Relaxed structures from a DFT study of an adlayer of SiCl on Ni/Si-terminated NiSi(111)

They can include metastable forms and reference structures, such as a clean host or a free molecule. Learned potentials proposed many of the starting structures, and made any amorphous part.

A slab (Cl13Ni42Si61), relaxed in rev-vdW-DF2 with the first 51 atoms held:
116
Lattice="12.2077 0 0 -3.6401 9.4845 0 0 0 27.5" pbc="T T F"
Si 10.925 0.632 6
Si 5.643 3.794 6
Si 0.36 6.955 6
Ni 10.224 2.833 6.214
Ni 4.942 5.995 6.214
Ni -0.341 9.156 6.214
Si 5.426 0.475 6.349
Si 0.144 3.637 6.349
Si 7.069 6.798 6.349
Si 1.746 1.488 6.425
Si 8.671 4.65 6.425
Si 3.389 7.811 6.425
Ni 3.874 2.291 6.56
Ni -1.409 5.453 6.56
Ni 5.516 8.614 6.56
Si 8.455 1.331 6.774
Si 3.172 4.492 6.774
Si -2.11 7.654 6.774
Ni 6.365 2.25 7.511
Ni 1.083 5.412 7.511
Ni 8.008 8.573 7.511
Ni -0.119 1.743 7.78
Ni 6.806 4.905 7.78
Ni 1.523 8.066 7.78
Si 9.998 2.662 8.517
Si 4.716 5.824 8.517
Si -0.567 8.985 8.517
Ni 2.372 1.702 8.731
Ni 9.297 4.863 8.731
Ni 4.015 8.025 8.731
Si 6.102 0.357 8.942
Si 4.499 2.505 8.866
Si 0.82 3.518 8.942
Si -0.783 5.667 8.866
Si 7.745 6.68 8.942
Si 6.142 8.828 8.866
Ni 8.229 1.16 9.077
Ni 2.947 4.321 9.077
Ni -2.336 7.483 9.077
Si 0.603 0.2 9.291
Si 7.528 3.361 9.291
Si 2.246 6.522 9.291
Ni 10.721 1.119 10.028
Ni 5.438 4.28 10.028
Ni 0.156 7.441 10.028
Ni 4.236 0.612 10.296
Ni -1.046 3.773 10.296
Ni 5.879 6.934 10.296
Si 2.147 1.531 11.033
Si 9.072 4.692 11.033
Si 3.789 7.854 11.033
Ni 6.704 0.573 11.225
Ni 1.411 3.7 11.208
Ni 8.324 6.875 11.255
Si 8.842 1.364 11.393
Si 5.109 2.421 11.448
Si 3.566 4.606 11.404
Si -1.698 7.628 11.38
Ni 2.011 6.333 11.495
Si 6.786 8.731 11.467
Ni 7.258 3.167 11.567
Si -0.101 5.457 11.647
Ni -3.245 9.468 11.584
Si 6.491 5.41 11.834
Si 1.305 8.549 11.841
Si -0.366 2.182 11.871
Ni -0.757 9.448 12.526
Ni 9.786 3.102 12.6
Ni 3.225 2.737 12.782
Ni -2.038 5.77 12.849
Ni 4.243 6.456 12.854
Ni 4.94 8.999 12.894
Si 6.433 0.59 13.484
Si 8.655 7.325 13.532
Si 7.879 3.801 13.645
Si 1.048 3.017 13.673
Si 1.822 6.541 13.7
Ni 7.388 9.173 13.714
Ni 5.703 2.718 13.782
Si 1.075 0.073 13.893
Ni 6 5.162 14.035
Si 9.487 1.349 14.13
Si 3.752 4.57 14.063
Ni 0.045 5.192 14.152
Si -0.994 7.513 14.182
Si 3.988 1.267 14.251
Ni 1.08 8.641 14.258
Si 6.238 7.335 14.406
Si 3.449 8.053 14.445
Si -1.232 3.3 14.741
Si 8.071 5.62 15.03
Si 7.437 2.052 15.15
Ni 0.321 1.514 15.395
Si 1.81 4.871 15.54
Si 5.086 3.724 15.834
Si -0.91 6.043 16.069
Si 10.603 0.96 16.304
Si 9.599 4.531 16.407
Cl 4.031 8.491 16.433
Si 0.205 9.481 16.403
Si 1.433 2.912 16.744
Si 6.515 8.184 16.656
Si 1.481 0.214 16.871
Cl 8.806 7.755 17.029
Si 3.688 2.325 17.113
Cl 7.194 1.995 17.2
Cl 2.587 5.962 17.153
Cl 5.906 4.963 17.313
Cl -0.458 6.681 17.985
Cl 1.427 9.087 18.072
Cl 10.241 1.653 18.232
Cl 9.046 4.592 18.403
Cl 0.628 3.58 18.534
Cl 6.084 7.766 18.66
Cl 1.467 0.378 18.962
Cl 4.165 2.685 19.102

A slab (Cl13Ni42Si61), relaxed in rev-vdW-DF2 with the first 51 atoms held:
116
Lattice="12.2077 0 0 -3.6401 9.4845 0 0 0 27.5" pbc="T T F"
Si 10.925 0.632 6
Si 5.643 3.794 6
Si 0.36 6.955 6
Ni 10.224 2.833 6.214
Ni 4.942 5.995 6.214
Ni -0.341 9.156 6.214
Si 5.426 0.475 6.349
Si 0.144 3.637 6.349
Si 7.069 6.798 6.349
Si 1.746 1.488 6.425
Si 8.671 4.65 6.425
Si 3.389 7.811 6.425
Ni 3.874 2.291 6.56
Ni -1.409 5.453 6.56
Ni 5.516 8.614 6.56
Si 8.455 1.331 6.774
Si 3.172 4.492 6.774
Si -2.11 7.654 6.774
Ni 6.365 2.25 7.511
Ni 1.083 5.412 7.511
Ni 8.008 8.573 7.511
Ni -0.119 1.743 7.78
Ni 6.806 4.905 7.78
Ni 1.523 8.066 7.78
Si 9.998 2.662 8.517
Si 4.716 5.824 8.517
Si -0.567 8.985 8.517
Ni 2.372 1.702 8.731
Ni 9.297 4.863 8.731
Ni 4.015 8.025 8.731
Si 6.102 0.357 8.942
Si 4.499 2.505 8.866
Si 0.82 3.518 8.942
Si -0.783 5.667 8.866
Si 7.745 6.68 8.942
Si 6.142 8.828 8.866
Ni 8.229 1.16 9.077
Ni 2.947 4.321 9.077
Ni -2.336 7.483 9.077
Si 0.603 0.2 9.291
Si 7.528 3.361 9.291
Si 2.246 6.522 9.291
Ni 10.721 1.119 10.028
Ni 5.438 4.28 10.028
Ni 0.156 7.441 10.028
Ni 4.236 0.612 10.296
Ni -1.046 3.773 10.296
Ni 5.879 6.934 10.296
Si 2.147 1.531 11.033
Si 9.072 4.692 11.033
Si 3.789 7.854 11.033
Ni 6.695 0.553 11.178
Ni 1.409 3.715 11.225
Si 8.821 1.337 11.374
Si 5.127 2.404 11.422
Si 3.546 4.58 11.359
Ni 8.343 6.879 11.395
Si -1.678 7.684 11.42
Si 6.791 8.707 11.443
Ni 7.265 3.168 11.53
Ni 2.038 6.373 11.513
Ni 0.4 0.003 11.605
Si -0.059 5.514 11.566
Si -0.342 2.195 11.818
Si 6.531 5.418 11.926
Si 1.232 8.576 11.884
Ni 9.724 3.09 12.529
Ni 4.454 6.356 12.611
Ni 2.778 0 12.717
Ni 3.242 2.672 12.762
Ni -1.93 5.691 12.838
Ni 4.885 8.961 12.865
Si 6.372 0.606 13.399
Si 1.154 3.257 13.589
Si 7.862 3.94 13.604
Ni 5.725 2.745 13.688
Si 1.999 6.682 13.708
Ni 7.358 8.932 13.668
Si 8.715 7.126 13.775
Si 4.041 4.493 13.855
Si 9.451 1.234 13.993
Ni -0.595 1.873 14.138
Si -0.923 7.5 14.158
Si -2.678 9.448 14.183
Ni 0.289 5.349 14.252
Ni 1.083 8.759 14.287
Si -1.494 3.935 14.446
Ni 6.09 5.217 14.385
Si 3.95 1.446 14.519
Si 5.813 7.446 14.498
Si 3.477 8.198 14.641
Si 7.511 2.114 15.007
Si 2.199 4.778 15.368
Si 7.996 5.708 15.457
Si 0.73 2.24 16.007
Si 10.899 0.858 16.102
Si -0.867 6.137 16.074
Si 3.509 3.008 16.372
Si 5.447 4.394 16.393
Si 0.276 9.106 16.362
Cl 3.782 9.224 16.526
Si 1.662 0.231 16.58
Si 9.699 4.577 16.551
Si 6.203 8.357 16.757
Cl 2.826 6.115 16.936
Cl 6.885 2.728 17.05
Cl 8.017 7.198 17.19
Cl 9.776 1.978 17.541
Cl 0.219 3.607 17.558
Cl -0.136 6.875 17.905
Cl 4.89 0.171 18.132
Cl 5.669 5.251 18.288
Cl 3.18 2.822 18.422
Cl 9.372 4.752 18.628
Cl -2.485 9.391 18.598
Cl 5.701 8.459 18.801
